Relaxed structures from a DFT study of these cases:
- N on O's site with added F near the interface of amorphous Al2O3 on amorphous InGaZnO4
- N on O's site near the interface of amorphous Al2O3 on amorphous InGaZnO4

They can include metastable forms and reference structures, such as a clean host or a free molecule. Learned potentials proposed many of the starting structures, and made any amorphous part.

A periodic cell (Al52Ga20In20NO157Zn20, charge +3, net moment 2 μB), relaxed in HSE06:
270
Lattice="11 0 0 0 11 0 0 0 25.6374" pbc="T T T"
Ga 8.297 3.661 0.242
O 7.555 9.435 0.285
O 0.247 9.886 0.267
In 2.542 3.869 0.46
Zn 3.538 0.512 0.643
Zn 6.836 0.189 0.659
O 5.677 7.169 0.667
O 8.985 5.269 0.935
Ga 5.743 5.276 0.958
In 10.942 6.108 1.054
In 3.54 7.5 1.086
O 1.381 7.678 1.129
In 9.394 9.051 1.091
O 5.889 3.162 1.189
O 3.879 5.268 1.417
O 3.102 2.188 1.638
O 9.003 2.627 1.609
O 3.328 9.793 1.57
O 0.346 0.916 1.743
Zn 10.918 2.841 1.654
Zn 1.455 9.617 1.85
O 0.834 4.464 2.178
O 5.763 0.27 2.338
O 9.692 7.447 2.491
Ga 5.821 2.074 2.621
Zn 8.471 5.688 2.748
O 8.801 10.392 2.72
O 6.367 5.467 2.796
Ga 10.38 0.225 3.141
O 4.246 7.697 3.062
Zn 4.448 4.692 3.266
Ga 2.88 1.964 3.421
In 4.335 9.887 3.404
Zn 8.781 2.76 3.503
O 0.471 9.682 3.566
O 1.161 6.723 3.836
O 4.626 2.773 3.912
Ga 10.784 7.916 3.926
O 7.078 1.984 4.007
Ga 1.214 4.85 3.95
In 6.088 7.252 3.967
O 9.214 4.52 4.122
O 2.994 0.325 4.153
O 1.632 2.912 4.312
O 9.997 1.461 4.403
Zn 2.981 7.107 4.547
In 7.523 10.872 4.483
O 3.087 5.108 4.555
O 6.023 9.328 4.564
O 7.843 6.937 4.995
Zn 1.709 10.15 5.086
O 3.156 8.892 5.257
Ga 5.791 2.34 5.542
Zn 10.985 2.607 5.596
O 4.979 6.787 5.715
O 10.512 7.916 5.71
O 0.593 4.635 5.792
In 8.263 5.058 5.814
O 8.859 10.157 5.912
O 6.45 0.734 6.154
In 2.593 3.778 6.156
O 6.557 3.934 6.227
In 4.804 8.698 6.519
O 4.155 2.356 6.591
Zn 0.135 6.304 6.599
In 8.618 8.192 6.568
Zn 5.261 5.309 6.82
O 0.979 10.461 6.863
O 1.387 2.277 7.061
O 9.644 2.302 7.207
Zn 2.735 0.789 7.315
In 9.947 0.133 7.368
O 9.205 6.083 7.365
O 1.529 7.173 7.629
O 6.773 8.763 7.562
O 4.163 10.414 7.667
O 3.68 4.66 7.806
Ga 0.965 8.876 7.897
In 6.303 10.905 8.065
Ga 4.345 2.877 8.419
O 10.144 8.921 8.428
N 6.394 5.644 8.535
In 8.067 2.487 8.594
O 4.315 7.81 8.611
O 8.293 0.27 8.748
O 6.028 1.997 8.724
In 0.265 2.865 8.729
Zn 2.887 6.366 8.711
O 7.071 4.785 9.087
O 3.095 1.66 9.195
Zn 9.308 5.627 9.27
Ga 3.791 9.477 9.348
O 1.965 9.577 9.323
O 10.872 0.877 9.388
In 6.284 7.835 9.444
O 9.51 3.726 9.577
O 1.559 3.959 9.917
O 5.562 9.892 9.924
Zn 1.63 0.296 10.031
Ga 9.835 8.135 10.087
O 4.565 3.521 10.241
O 8.144 7.273 10.154
O 10.709 6.556 10.339
In 9.293 0.336 10.698
Zn 5.937 2.118 10.744
O 2.909 6.375 10.694
O 7.887 1.922 10.777
Ga 2.753 2.822 10.808
Ga 4.236 5.115 11.084
O 5.516 6.41 11.234
O 9.766 9.452 11.371
In 1.094 5.431 11.488
O 1.967 1.365 11.561
O 3.422 9.373 11.613
In 9.121 3.225 11.759
Zn 7.595 6.582 11.988
Ga 4.301 7.695 11.989
Zn 5.235 10.375 11.969
O 3.113 4.15 12.241
O 5.265 1.231 12.266
O 10.917 3.847 12.279
O 7.96 4.774 12.424
O 5.889 8.608 12.381
O 10.051 1.133 12.572
Ga 0.878 1.28 13.007
Ga 9.843 8.935 13.174
Ga 2.345 9.188 13.236
O 8.317 7.855 13.329
O 0.603 8.302 13.315
O 3.283 7.44 13.448
O 0.882 5.634 13.611
Ga 6.02 1.914 13.778
O 7.846 2.31 13.846
O 1.53 10.786 13.846
O 5.795 3.77 13.851
Zn 3.922 4.226 13.977
Ga 6.752 8.659 14.008
Al 0.092 4.121 14.086
Al 7.65 4.178 14.07
O 1.011 2.591 14.233
O 6.543 10.451 14.248
Al 0.728 7.05 14.578
O 9.57 10.004 14.629
In 9.225 1.059 14.824
O 9.428 4.103 14.804
O 3.152 9.321 15.023
O 7.351 5.652 15.059
O 4.093 5.774 15.335
Al 3.657 7.602 15.309
O 5.719 7.713 15.33
O 5.383 1.529 15.497
O 10.237 7.301 15.483
Al 1.977 10.494 15.616
O 3.13 3.494 15.702
O 1.983 6.895 15.751
Al 6.264 0.03 15.868
Al 5.765 5.845 15.905
Al 8.691 6.514 15.917
Al 1.323 2.558 16.028
O 0.714 4.336 15.992
Al 2.41 5.164 16.101
Al 9.868 9.013 16.12
O 2.227 1.079 16.261
O 10.476 2.001 16.291
O 8.207 8.249 16.331
O 0.521 9.701 16.346
O 7.919 0.372 16.376
Al 4.617 2.834 16.475
Al 9.749 3.662 16.636
O 5.723 4.198 16.761
O 5.563 9.798 16.878
Al 6.555 8.264 17.006
O 8.053 2.931 17.23
O 8.924 5.257 17.169
O 3.93 7.726 17.296
O 6.602 6.439 17.448
Al 7.263 4.472 17.613
O 2.746 10.243 17.651
Al 7.921 1.3 17.866
O 2.508 5.263 17.851
Al 4.183 9.357 17.866
O 4.238 2.042 17.962
O 1.503 2.642 18.008
Al 2.61 1.111 18.129
Al 1.007 9.645 18.06
Al 2.725 6.934 18.352
O 10.315 3.577 18.455
O 10.171 9.158 18.477
O 6.47 0.65 18.647
O 1.373 8.019 18.58
Al 10.906 1.88 18.738
Al 1.152 4.364 18.658
O 0.88 0.267 18.816
O 9.357 0.926 18.8
O 6.79 8.556 18.761
O 0.124 5.805 18.882
Al 9.46 5.112 19.221
Al 7.223 6.839 19.204
O 7.482 4.806 19.338
Al 10.701 7.496 19.284
O 8.96 6.892 19.369
Al 5.088 1.582 19.487
O 4.555 9.391 19.638
Al 9.487 10.359 19.628
Al 6.38 10.03 19.806
O 3.323 0.927 19.879
O 3.473 6.773 19.944
O 1.899 4.274 20.339
O 5.964 6.439 20.398
O 0.485 1.958 20.465
O 5.973 2.861 20.455
O 8.002 10.257 20.496
Al 0.996 0.221 20.716
Al 6.159 4.667 20.799
Al 4.851 7.812 20.75
O 2.087 9.782 20.848
O 5.559 0.409 20.879
O 9.796 4.723 20.931
Al 3.758 10.52 20.939
O 0.119 7.512 21.007
O 10.466 10.378 21.049
Al 2.964 5.514 21.066
Al 1.336 3.039 21.492
O 6.202 8.854 21.454
O 4.381 4.613 21.665
Al 6.591 1.708 21.801
Al 0.061 5.809 21.813
Al 1.676 8.193 21.775
O 3.621 8.238 22.023
Al 7.617 9.657 22.115
O 8.262 2.348 22.209
O 1.825 6.302 22.153
O 7.209 4.863 22.294
Al 8.893 4.191 22.373
O 1 0.487 22.52
O 2.702 2.475 22.526
O 0.444 3.992 22.635
O 3.865 10.945 22.749
Al 10.62 10.243 22.849
Al 4.151 3.395 22.93
O 7.017 0.132 23.008
O 9.067 9.08 22.964
O 5.605 2.408 23.127
O 9.787 5.944 23.083
Al 2.463 0.857 23.306
O 0.783 8.879 23.279
Al 4.146 7.911 23.648
Al 6.6 5.762 23.689
O 5.051 6.456 23.667
Al 9.28 7.468 23.747
Al 5.36 10.83 23.699
Al 8.669 1.664 23.812
O 9.993 0.511 24.164
O 9.319 3.5 24.167
O 7.59 7.16 24.205
Al 0.095 3.894 24.318
O 5.365 9.134 24.252
O 4.073 3.486 24.706
O 2.829 8.024 24.785
O 2.117 0.523 24.961
Al 5.715 2.612 25.016
Al 1.037 8.4 25.01
O 7.495 1.93 25.141
O 6.68 4.577 25.064
O 5.186 0.793 25.2
O 1.039 5.091 25.193
O 10.269 7.663 25.213
Al 6.543 8.201 25.192
O 0.566 2.556 25.371
Al 0.41 0.716 25.503

A periodic cell (Al52Ga20In20NO157Zn20, charge +3, net moment 2 μB), relaxed in HSE06:
270
Lattice="11 0 0 0 11 0 0 0 25.6374" pbc="T T T"
Ga 8.303 3.663 0.243
O 7.561 9.436 0.289
O 0.253 9.889 0.271
In 2.549 3.871 0.461
Zn 3.544 0.512 0.645
Zn 6.844 0.191 0.659
O 5.684 7.17 0.669
O 8.993 5.27 0.936
Ga 5.75 5.277 0.959
In 10.949 6.111 1.056
In 3.547 7.502 1.088
O 1.387 7.681 1.131
In 9.401 9.052 1.095
O 5.894 3.164 1.19
O 3.885 5.269 1.419
O 3.109 2.19 1.639
O 9.01 2.629 1.61
O 3.334 9.793 1.572
O 0.353 0.92 1.747
Zn 10.925 2.845 1.657
Zn 1.462 9.619 1.852
O 0.842 4.467 2.181
O 5.769 0.27 2.339
O 9.7 7.447 2.495
Ga 5.824 2.074 2.619
O 8.809 10.395 2.721
O 6.375 5.468 2.797
Zn 8.48 5.686 2.751
Ga 10.387 0.228 3.145
O 4.255 7.699 3.062
Zn 4.454 4.694 3.266
Ga 2.881 1.966 3.421
In 4.34 9.888 3.406
Zn 8.784 2.761 3.504
O 0.477 9.684 3.567
O 1.172 6.727 3.838
O 4.629 2.773 3.91
Ga 10.793 7.918 3.93
O 7.082 1.985 4.004
Ga 1.223 4.854 3.952
In 6.102 7.256 3.963
O 9.22 4.519 4.127
O 2.998 0.327 4.153
O 1.636 2.917 4.313
O 10.001 1.463 4.408
Zn 2.991 7.111 4.547
In 7.528 10.874 4.479
O 3.1 5.11 4.564
O 6.031 9.329 4.564
O 7.852 6.942 5.003
Zn 1.716 10.151 5.087
O 3.166 8.896 5.258
Ga 5.791 2.34 5.536
Zn 10.977 2.622 5.6
O 4.993 6.798 5.712
O 10.524 7.922 5.714
O 0.599 4.64 5.793
In 8.268 5.061 5.819
O 8.86 10.163 5.914
O 6.444 0.732 6.145
In 2.59 3.775 6.16
O 6.547 3.945 6.204
In 4.822 8.704 6.514
O 4.156 2.359 6.591
Zn 0.14 6.306 6.606
In 8.63 8.198 6.576
Zn 5.227 5.282 6.765
O 0.978 10.465 6.861
O 1.385 2.276 7.061
O 9.641 2.322 7.211
Zn 2.733 0.788 7.314
In 9.947 0.156 7.361
O 9.216 6.087 7.365
O 1.535 7.177 7.633
O 6.782 8.762 7.577
O 4.169 10.416 7.656
O 3.687 4.663 7.808
Ga 0.96 8.879 7.89
In 6.312 10.914 8.062
Ga 4.346 2.873 8.421
O 10.14 8.915 8.424
O 6.366 5.657 8.518
In 8.063 2.525 8.607
O 4.331 7.807 8.617
O 8.298 0.288 8.742
O 6.023 1.989 8.724
In 0.28 2.861 8.739
Zn 2.893 6.371 8.714
N 7.12 4.802 9.003
O 3.093 1.659 9.195
Zn 9.28 5.603 9.274
Ga 3.794 9.483 9.328
O 1.97 9.576 9.315
O 10.882 0.869 9.383
In 6.282 7.859 9.47
O 9.547 3.709 9.607
O 1.578 3.963 9.92
O 5.551 9.91 9.925
Zn 1.635 0.288 10.039
Ga 9.83 8.125 10.079
O 4.573 3.522 10.239
O 8.132 7.274 10.152
O 10.692 6.541 10.337
In 9.295 0.337 10.686
Zn 5.94 2.112 10.745
O 2.914 6.382 10.702
O 7.886 1.92 10.781
Ga 2.762 2.82 10.815
Ga 4.24 5.114 11.083
O 5.519 6.414 11.223
O 9.764 9.448 11.359
In 1.088 5.427 11.484
O 1.973 1.362 11.565
O 3.407 9.378 11.62
In 9.129 3.212 11.772
Zn 7.596 6.573 11.988
Ga 4.282 7.693 11.978
Zn 5.21 10.38 11.973
O 3.124 4.148 12.243
O 5.256 1.237 12.27
O 10.927 3.838 12.285
O 7.967 4.769 12.425
O 5.872 8.612 12.37
O 10.055 1.13 12.566
Ga 0.88 1.28 13.009
Ga 9.84 8.934 13.161
Ga 2.341 9.19 13.241
O 8.308 7.861 13.318
O 0.599 8.301 13.311
O 3.281 7.44 13.451
O 0.886 5.632 13.608
Ga 6.022 1.914 13.779
O 7.849 2.307 13.845
O 5.801 3.771 13.855
O 1.525 10.786 13.854
Zn 3.928 4.227 13.981
Ga 6.74 8.66 13.996
Al 0.099 4.119 14.089
Al 7.655 4.177 14.072
O 1.015 2.587 14.238
O 6.537 10.451 14.246
Al 0.73 7.048 14.572
O 9.569 10.003 14.617
In 9.228 1.058 14.826
O 9.432 4.098 14.805
O 3.149 9.32 15.027
O 7.356 5.653 15.059
O 4.097 5.774 15.338
Al 3.657 7.601 15.309
O 5.723 7.714 15.328
O 5.387 1.53 15.5
O 10.236 7.298 15.473
Al 1.976 10.492 15.623
O 3.134 3.494 15.705
O 1.983 6.893 15.75
Al 6.264 0.029 15.867
Al 5.77 5.846 15.906
Al 8.693 6.514 15.922
Al 1.327 2.556 16.032
O 0.717 4.335 15.992
Al 2.412 5.164 16.104
Al 9.869 9.011 16.101
O 2.23 1.078 16.265
O 10.479 1.999 16.293
O 8.214 8.249 16.336
O 7.921 0.369 16.375
O 0.514 9.701 16.352
Al 4.621 2.834 16.478
Al 9.753 3.66 16.638
O 5.726 4.199 16.763
O 5.564 9.798 16.879
Al 6.56 8.267 17.006
O 8.056 2.928 17.23
O 8.928 5.255 17.17
O 3.932 7.724 17.296
O 6.608 6.441 17.447
Al 7.267 4.47 17.614
O 2.744 10.239 17.652
Al 7.925 1.297 17.866
O 2.511 5.263 17.853
Al 4.184 9.355 17.867
O 4.241 2.04 17.965
O 1.506 2.643 18.011
Al 2.612 1.109 18.133
Al 1.003 9.643 18.067
Al 2.729 6.933 18.355
O 10.318 3.576 18.458
O 10.181 9.157 18.501
O 6.474 0.649 18.649
O 1.377 8.016 18.583
Al 10.909 1.879 18.742
Al 1.156 4.364 18.662
O 0.884 0.268 18.82
O 9.36 0.925 18.803
O 6.794 8.557 18.761
O 0.127 5.804 18.889
Al 9.464 5.111 19.225
Al 7.228 6.84 19.205
O 7.486 4.804 19.34
Al 10.704 7.497 19.291
O 8.964 6.89 19.372
Al 5.092 1.58 19.489
O 4.558 9.39 19.639
Al 9.491 10.361 19.637
Al 6.384 10.03 19.808
O 3.327 0.925 19.881
O 3.478 6.772 19.945
O 1.906 4.273 20.341
O 5.969 6.439 20.398
O 0.489 1.959 20.468
O 5.976 2.86 20.457
O 8.004 10.258 20.5
Al 1 0.222 20.721
Al 6.163 4.667 20.799
Al 4.856 7.811 20.751
O 5.563 0.408 20.881
O 9.8 4.722 20.935
O 2.088 9.781 20.851
Al 3.761 10.517 20.942
O 0.122 7.511 21.014
Al 2.969 5.514 21.068
O 10.467 10.386 21.059
Al 1.342 3.04 21.495
O 6.207 8.853 21.456
O 4.387 4.614 21.667
Al 6.596 1.707 21.802
Al 0.067 5.808 21.817
Al 1.68 8.193 21.778
O 3.626 8.24 22.024
Al 7.621 9.656 22.118
O 8.267 2.347 22.212
O 1.831 6.303 22.156
O 7.213 4.863 22.296
Al 8.896 4.19 22.376
O 1.006 0.489 22.524
O 2.708 2.475 22.529
O 0.452 3.994 22.638
O 3.87 10.945 22.752
Al 4.158 3.395 22.932
Al 10.625 10.246 22.855
O 7.022 0.132 23.011
O 9.071 9.08 22.969
O 5.611 2.408 23.129
O 9.793 5.943 23.088
Al 2.47 0.858 23.31
O 0.788 8.881 23.283
Al 4.152 7.913 23.65
Al 6.605 5.763 23.69
O 5.055 6.457 23.668
Al 9.286 7.469 23.75
Al 5.365 10.831 23.702
Al 8.674 1.664 23.814
O 9.999 0.512 24.169
O 9.325 3.5 24.168
O 7.595 7.161 24.207
Al 0.1 3.896 24.321
O 5.372 9.135 24.254
O 4.08 3.488 24.708
O 2.835 8.026 24.787
O 2.123 0.525 24.964
Al 5.721 2.614 25.017
Al 1.044 8.403 25.014
O 7.501 1.93 25.144
O 6.687 4.578 25.065
O 5.191 0.794 25.203
O 1.045 5.092 25.195
O 10.275 7.665 25.216
Al 6.55 8.202 25.194
O 0.571 2.559 25.375
Al 0.416 0.719 25.507

A periodic cell (Al52Ga20In20NO157Zn20, charge +2, net moment 1 μB), relaxed in HSE06:
270
Lattice="11 0 0 0 11 0 0 0 25.6374" pbc="T T T"
Ga 8.289 3.666 0.257
O 7.558 9.435 0.279
O 0.25 9.887 0.264
In 2.538 3.865 0.466
Zn 6.834 0.19 0.644
O 5.671 7.157 0.648
Zn 3.561 0.498 0.66
Ga 5.739 5.268 0.958
O 8.973 5.274 0.95
In 10.934 6.108 1.064
In 3.533 7.487 1.087
O 1.375 7.675 1.121
In 9.396 9.054 1.099
O 5.89 3.156 1.179
O 3.876 5.259 1.414
O 3.099 2.183 1.631
O 8.997 2.627 1.613
O 3.321 9.765 1.554
O 0.341 0.915 1.746
Zn 10.909 2.836 1.67
Zn 1.454 9.613 1.855
O 0.828 4.459 2.171
O 5.687 0.265 2.264
O 9.7 7.446 2.489
Ga 5.797 2.052 2.603
O 8.801 10.39 2.714
O 6.362 5.451 2.786
Zn 8.475 5.687 2.78
O 4.254 7.678 3.049
Ga 10.378 0.224 3.15
Zn 4.464 4.683 3.278
Ga 2.868 1.959 3.416
In 4.327 9.866 3.394
Zn 8.749 2.753 3.513
O 0.47 9.682 3.561
O 1.171 6.72 3.808
O 4.617 2.754 3.899
Ga 1.212 4.845 3.945
Ga 10.797 7.911 3.925
O 7.062 1.922 3.971
In 6.09 7.232 3.972
O 2.978 0.309 4.121
O 9.194 4.502 4.143
O 1.612 2.9 4.299
O 9.984 1.464 4.4
O 3.075 5.086 4.53
Zn 2.996 7.082 4.548
O 6.034 9.319 4.525
In 7.539 10.853 4.509
O 7.864 6.93 4.968
Zn 1.712 10.143 5.093
O 3.166 8.886 5.221
Ga 5.776 2.307 5.534
Zn 10.954 2.625 5.606
O 4.965 6.744 5.692
O 10.533 7.919 5.702
O 0.592 4.638 5.776
In 8.24 5.055 5.845
O 8.892 10.158 5.914
O 6.441 0.707 6.148
In 2.591 3.769 6.145
O 6.554 3.89 6.157
In 4.817 8.674 6.489
O 4.138 2.33 6.577
Zn 0.126 6.295 6.611
In 8.64 8.188 6.567
Zn 5.322 5.309 6.903
O 0.979 10.464 6.861
O 1.371 2.275 7.051
O 9.622 2.333 7.21
Zn 2.73 0.787 7.31
In 9.935 0.165 7.39
O 9.223 6.108 7.351
O 6.779 8.77 7.517
O 1.518 7.173 7.621
O 4.167 10.406 7.619
O 3.643 4.633 7.79
Ga 0.956 8.876 7.892
In 6.314 10.893 8.079
Ga 4.332 2.874 8.41
O 10.141 8.927 8.426
N 6.424 5.658 8.48
O 4.287 7.777 8.524
In 8.008 2.631 8.577
O 5.993 1.976 8.722
In 0.272 2.86 8.731
Zn 2.875 6.335 8.686
O 8.284 0.317 8.75
O 7.283 4.791 8.982
O 3.08 1.655 9.191
Zn 9.195 5.629 9.296
In 6.294 7.664 9.327
Ga 3.804 9.44 9.259
O 1.983 9.564 9.31
O 10.89 0.864 9.385
O 9.572 3.719 9.607
O 1.569 3.952 9.924
O 5.536 9.826 9.894
Zn 1.649 0.277 10.037
Ga 9.84 8.14 10.09
O 4.559 3.524 10.238
O 8.153 7.333 10.209
O 10.691 6.544 10.333
In 9.279 0.37 10.678
Zn 5.933 2.133 10.739
O 2.906 6.371 10.677
O 7.874 1.961 10.777
Ga 2.757 2.816 10.81
Ga 4.23 5.117 11.086
O 5.5 6.404 11.302
O 9.796 9.485 11.357
In 1.081 5.429 11.465
O 1.974 1.357 11.569
O 3.39 9.375 11.647
In 9.125 3.269 11.724
Zn 5.198 10.373 11.88
Zn 7.57 6.603 11.989
Ga 4.296 7.709 12.006
O 3.115 4.143 12.247
O 5.276 1.218 12.26
O 10.925 3.841 12.289
O 7.967 4.795 12.446
O 5.859 8.644 12.416
O 10.044 1.14 12.574
Ga 0.868 1.285 13.002
Ga 9.839 8.947 13.144
Ga 2.339 9.2 13.244
O 8.31 7.875 13.341
O 0.598 8.309 13.316
O 3.271 7.441 13.466
O 0.894 5.628 13.609
Ga 6.029 1.882 13.781
O 7.846 2.31 13.874
O 5.795 3.747 13.865
O 1.513 10.794 13.863
Zn 3.931 4.223 13.973
Ga 6.747 8.693 14.009
Al 0.095 4.122 14.083
Al 7.647 4.171 14.075
O 1.004 2.587 14.244
O 6.583 10.483 14.283
Al 0.74 7.048 14.563
O 9.578 10.01 14.61
In 9.23 1.061 14.819
O 9.434 4.116 14.817
O 3.138 9.324 15.044
O 7.349 5.642 15.077
O 4.096 5.777 15.343
Al 3.651 7.604 15.309
O 5.729 7.722 15.342
O 5.392 1.531 15.517
O 10.244 7.294 15.467
Al 1.959 10.497 15.623
O 3.132 3.494 15.708
O 1.978 6.893 15.759
Al 6.285 0.044 15.9
Al 5.765 5.854 15.914
Al 8.703 6.507 15.906
Al 1.323 2.559 16.033
O 0.716 4.336 16.006
Al 2.413 5.164 16.103
Al 9.871 9.006 16.072
O 2.221 1.078 16.275
O 10.477 2.003 16.307
O 8.226 8.243 16.345
O 7.946 0.372 16.401
O 0.503 9.704 16.367
Al 4.623 2.839 16.478
Al 9.757 3.67 16.639
O 5.72 4.207 16.777
O 5.569 9.803 16.891
Al 6.567 8.269 17.008
O 8.057 2.942 17.239
O 8.933 5.267 17.179
O 3.93 7.727 17.3
O 6.604 6.445 17.46
Al 7.267 4.484 17.613
O 2.74 10.245 17.67
Al 7.935 1.313 17.878
O 2.511 5.265 17.856
Al 4.181 9.359 17.864
O 4.238 2.046 17.967
O 1.507 2.647 18.02
Al 2.61 1.113 18.137
Al 0.997 9.648 18.081
Al 2.725 6.937 18.351
O 10.321 3.585 18.463
O 10.189 9.165 18.542
O 6.476 0.659 18.648
O 1.377 8.019 18.589
Al 10.911 1.888 18.746
Al 1.153 4.37 18.659
O 0.88 0.276 18.83
O 9.36 0.942 18.828
O 6.799 8.562 18.766
O 0.128 5.813 18.896
Al 9.464 5.118 19.225
Al 7.228 6.845 19.209
O 7.486 4.81 19.343
Al 10.702 7.505 19.301
O 8.963 6.894 19.386
Al 5.091 1.586 19.488
O 4.557 9.393 19.639
Al 9.491 10.374 19.652
Al 6.383 10.035 19.806
O 3.324 0.933 19.886
O 3.477 6.776 19.944
O 1.9 4.279 20.343
O 5.968 6.443 20.4
O 0.487 1.967 20.477
O 5.981 2.862 20.455
O 8 10.266 20.505
Al 0.996 0.231 20.73
Al 6.164 4.669 20.796
Al 4.853 7.815 20.751
O 5.561 0.412 20.878
O 9.801 4.723 20.936
O 2.082 9.787 20.852
Al 3.756 10.522 20.938
O 0.12 7.515 21.023
Al 2.967 5.519 21.064
O 10.461 10.402 21.078
Al 1.341 3.047 21.499
O 6.204 8.856 21.457
O 4.383 4.612 21.655
Al 6.595 1.709 21.804
Al 0.066 5.811 21.82
Al 1.677 8.199 21.783
O 3.621 8.245 22.023
Al 7.617 9.659 22.12
O 8.268 2.349 22.214
O 1.832 6.304 22.156
O 7.213 4.865 22.292
Al 8.896 4.196 22.377
O 1.01 0.494 22.534
O 2.708 2.481 22.529
O 0.449 3.997 22.643
O 3.865 10.947 22.745
Al 4.156 3.404 22.93
Al 10.624 10.253 22.867
O 7.01 0.131 23.005
O 9.066 9.083 22.971
O 5.612 2.424 23.122
O 9.786 5.946 23.085
Al 2.473 0.865 23.318
O 0.785 8.885 23.286
O 5.047 6.447 23.641
Al 4.145 7.903 23.647
Al 6.598 5.761 23.687
Al 9.278 7.471 23.75
Al 5.357 10.821 23.693
Al 8.681 1.679 23.821
O 9.997 0.517 24.172
O 9.32 3.506 24.172
O 7.586 7.161 24.199
O 5.364 9.127 24.249
Al 0.096 3.896 24.327
O 4.072 3.491 24.703
O 2.826 8.009 24.779
O 2.13 0.528 24.972
Al 5.714 2.613 25.009
Al 1.037 8.396 25.015
O 7.497 1.929 25.139
O 6.68 4.577 25.059
O 5.182 0.797 25.176
O 1.036 5.096 25.195
O 10.265 7.664 25.214
Al 6.544 8.201 25.193
O 0.567 2.557 25.375
Al 0.422 0.718 25.515
